Relaxed crystal structures

AgZrS2 (R-3m), relaxed in r2SCAN:
{"group": "R-3m", "cell": {"a": 3.615, "c": 20.713}, "sites": [["Ag", "3a", 0, 0, 0], ["Zr", "3b", 0, 0, 0.5], ["S", "6c", 0, 0, 0.2423]]}

AgZrS2 (R3m), no spin, relaxed in r2SCAN:
{"group": "R3m", "cell": {"a": 3.625, "c": 21.567}, "sites": [["Zr", "3a", 0, 0, 0], ["Ag", "3a", 0, 0, 0.1506], ["S", "3a", 0, 0, 0.2629], ["S", "3a", 0, 0, 0.7394]]}

ZrTiC2 (R-3m), relaxed in LDA:
{"group": "R-3m", "cell": {"a": 3.16, "c": 15.398}, "sites": [["Ti", "3a", 0, 0, 0], ["Zr", "3b", 0, 0, 0.5], ["C", "6c", 0, 0, 0.2557]]}

NiZrN2 (R-3m), relaxed in r2SCAN:
{"group": "R-3m", "cell": {"a": 3.218, "c": 14.229}, "sites": [["Ni", "3a", 0, 0, 0], ["Zr", "3b", 0, 0, 0.5], ["N", "6c", 0, 0, 0.2503]]}

FeZrN2 (R-3m), relaxed in r2SCAN:
{"group": "R-3m", "cell": {"a": 3.197, "c": 14.886}, "sites": [["Fe", "3a", 0, 0, 0], ["Zr", "3b", 0, 0, 0.5], ["N", "6c", 0, 0, 0.2492]]}

InZrN2 (R-3m), relaxed in r2SCAN:
{"group": "R-3m", "cell": {"a": 3.237, "c": 16.599}, "sites": [["In", "3a", 0, 0, 0], ["Zr", "3b", 0, 0, 0.5], ["N", "6c", 0, 0, 0.2486]]}

InZrN2 (R-3m), no spin, relaxed in r2SCAN:
{"group": "R-3m", "cell": {"a": 3.345, "c": 19.097}, "sites": [["In", "3a", 0, 0, 0], ["Zr", "3b", 0, 0, 0.5], ["N", "6c", 0, 0, 0.1096]]}

PdZrTe2 (R-3m), relaxed in r2SCAN:
{"group": "R-3m", "cell": {"a": 4.076, "c": 20.624}, "sites": [["Pd", "3a", 0, 0, 0], ["Zr", "3b", 0, 0, 0.5], ["Te", "6c", 0, 0, 0.2529]]}

CaZrP2 (P-3m1), relaxed in r2SCAN:
{"group": "P-3m1", "cell": {"a": 3.827, "c": 6.918}, "sites": [["Zr", "1a", 0, 0, 0], ["Ca", "1b", 0, 0, 0.5], ["P", "2d", "1/3", "2/3", 0.2217]]}
